Relaxed structures: F-43m CdSe(110) on Fm-3m CsH(100)

3 cells of CdSe(110) on 4 of CsH(100), with [001] along [001]; the film is strained by +3.3% and −2.6% in the plane and −0.9% along its normal. The learned potential PET-MAD placed the film on the substrate, for up to three pairs of terminations. DFT then relaxed up to 6 Å on each side of the interface, with the rest of the substrate held and the rest of the film rigid, and the same atoms of each slab alone.

The interface (33 Cd, 24 Cs, 24 H and 33 Se atoms), relaxed in r2SCAN+rVV10:
114
Lattice="4.4652 4.4652 0 -8.9303 8.9303 0 0 0 53.76" pbc="T T F"
Cs -2.233 6.696 6.528
Cs 2.232 6.696 6.528
Cs -6.698 11.161 6.528
Cs -2.233 11.161 6.528
H -0.005 4.459 6.593
H 4.46 4.459 6.593
H -4.47 8.924 6.593
H -0.005 8.924 6.593
H 2.224 2.231 9.668
Cs -4.454 4.474 9.682
Cs 0.012 4.474 9.682
H -2.241 6.696 9.668
H 2.224 6.696 9.668
Cs -8.919 8.939 9.682
Cs -4.454 8.939 9.682
H -2.241 11.161 9.668
H 0 0 12.848
Cs -2.233 2.233 12.848
Cs 2.233 2.233 12.848
H -4.465 4.465 12.848
H 0 4.465 12.848
Cs -6.698 6.698 12.848
Cs -2.233 6.698 12.848
H -4.465 8.93 12.848
Cs 0 0 16.005
H -2.233 2.233 16.005
H 2.233 2.233 16.005
Cs -4.465 4.465 16.005
Cs 0 4.465 16.005
H -6.698 6.698 16.005
H -2.233 6.698 16.005
Cs -4.465 8.93 16.005
Cs -2.199 6.698 19.015
H -4.416 4.476 19.097
Cs 2.202 6.563 19.138
Cs -2.288 11.114 19.092
H -0.117 4.38 19.216
Cs 2.318 2.329 19.266
H -8.782 9.008 19.251
H -4.519 8.851 19.355
H -1.946 6.962 21.87
H 2.38 2.981 22.173
Cs -4.237 4.647 22.186
Cs 0.35 0.472 22.813
Cs -0.178 4.796 22.95
Cs -4.066 8.66 22.979
H 1.435 7.008 23.849
H -1.904 10.347 23.834
Se -3.141 5.792 25.418
Cd -5.793 6.144 25.545
Cd -2.781 3.135 25.551
Se -0.148 2.717 25.712
Se -6.23 8.784 25.672
Cd 0.389 0.392 26.649
Cd -2.19 6.758 27.642
Se 0.478 6.555 27.693
Se -2.402 9.428 27.685
Cd 0.768 3.963 27.816
Cd -4.997 9.709 27.788
Se 3.36 3.372 28.059
Se -0.307 2.764 29.942
Cd -2.942 3.108 29.902
Se -3.224 5.742 29.885
Cd -5.86 6.02 29.899
Se -6.193 8.657 29.931
Cd 0.144 0.172 30.049
Se 3.441 3.479 32.07
Cd 0.818 3.833 32.07
Se 0.464 6.456 32.07
Cd -2.159 6.809 32.07
Se -2.512 9.433 32.07
Cd -5.136 9.786 32.07
Cd 0.074 0.112 34.212
Se -0.28 2.735 34.212
Cd -2.903 3.088 34.212
Se -3.257 5.712 34.212
Cd -5.88 6.065 34.212
Se -6.233 8.689 34.212
Se 3.441 3.479 36.354
Cd 0.818 3.833 36.354
Se 0.464 6.456 36.354
Cd -2.159 6.809 36.354
Se -2.512 9.433 36.354
Cd -5.136 9.786 36.354
Cd 0.074 0.112 38.496
Se -0.28 2.735 38.496
Cd -2.903 3.088 38.496
Se -3.257 5.712 38.496
Cd -5.88 6.065 38.496
Se -6.233 8.689 38.496
Se 3.441 3.479 40.638
Cd 0.818 3.833 40.638
Se 0.464 6.456 40.638
Cd -2.159 6.809 40.638
Se -2.512 9.433 40.638
Cd -5.136 9.786 40.638
Cd 0.118 0.14 42.716
Cd -2.859 3.117 42.716
Cd -5.836 6.093 42.716
Se -0.239 2.763 42.817
Se -3.215 5.739 42.817
Se -6.192 8.716 42.817
Se 3.467 3.483 44.856
Se 0.49 6.46 44.856
Se -2.487 9.437 44.856
Cd 0.846 3.84 45.04
Cd -2.13 6.817 45.04
Cd -5.107 9.793 45.04
Cd 0.432 0.435 46.475
Cd -2.545 3.412 46.475
Cd -5.521 6.388 46.475
Se -0.156 2.825 47.231
Se -3.133 5.801 47.231
Se -6.11 8.778 47.231

The strained slab of F-43m CdSe(110) alone (33 Cd and 33 Se atoms), relaxed in r2SCAN+rVV10:
66
Lattice="4.4652 4.4652 0 -8.9303 8.9303 0 0 0 35.84" pbc="T T F"
Se -0.175 2.836 7.045
Se -3.152 5.812 7.046
Se -6.13 8.786 7.044
Cd 0.412 0.445 7.8
Cd -2.565 3.421 7.8
Cd -5.542 6.397 7.802
Cd 0.827 3.847 9.235
Cd -2.149 6.823 9.236
Cd -5.126 9.802 9.231
Se 3.446 3.49 9.418
Se 0.472 6.466 9.419
Se -2.507 9.443 9.419
Se -0.257 2.766 11.455
Se -3.235 5.744 11.456
Se -6.21 8.721 11.454
Cd 0.101 0.143 11.556
Cd -2.877 3.122 11.557
Cd -5.855 6.098 11.556
Se 3.423 3.483 13.636
Cd 0.8 3.837 13.636
Se 0.446 6.46 13.636
Cd -2.177 6.813 13.636
Se -2.53 9.437 13.636
Cd -5.154 9.79 13.636
Cd 0.056 0.116 15.778
Se -0.298 2.739 15.778
Cd -2.921 3.092 15.778
Se -3.275 5.716 15.778
Cd -5.898 6.069 15.778
Se -6.251 8.693 15.778
Se 3.423 3.483 17.919
Cd 0.8 3.837 17.919
Se 0.446 6.46 17.919
Cd -2.177 6.813 17.919
Se -2.53 9.437 17.919
Cd -5.154 9.79 17.919
Cd 0.056 0.116 20.061
Se -0.298 2.739 20.061
Cd -2.921 3.092 20.061
Se -3.275 5.716 20.061
Cd -5.898 6.069 20.061
Se -6.251 8.693 20.061
Se 3.423 3.483 22.203
Cd 0.8 3.837 22.203
Se 0.446 6.46 22.203
Cd -2.177 6.813 22.203
Se -2.53 9.437 22.203
Cd -5.154 9.79 22.203
Cd 0.1 0.144 24.282
Cd -2.877 3.12 24.282
Cd -5.854 6.097 24.282
Se -0.257 2.767 24.383
Se -3.233 5.743 24.383
Se -6.21 8.72 24.383
Se 3.449 3.487 26.422
Se 0.472 6.464 26.422
Se -2.505 9.441 26.422
Cd 0.828 3.844 26.606
Cd -2.148 6.821 26.606
Cd -5.125 9.797 26.606
Cd 0.414 0.439 28.04
Cd -2.562 3.415 28.04
Cd -5.539 6.392 28.04
Se -0.174 2.828 28.796
Se -3.151 5.805 28.796
Se -6.128 8.782 28.796
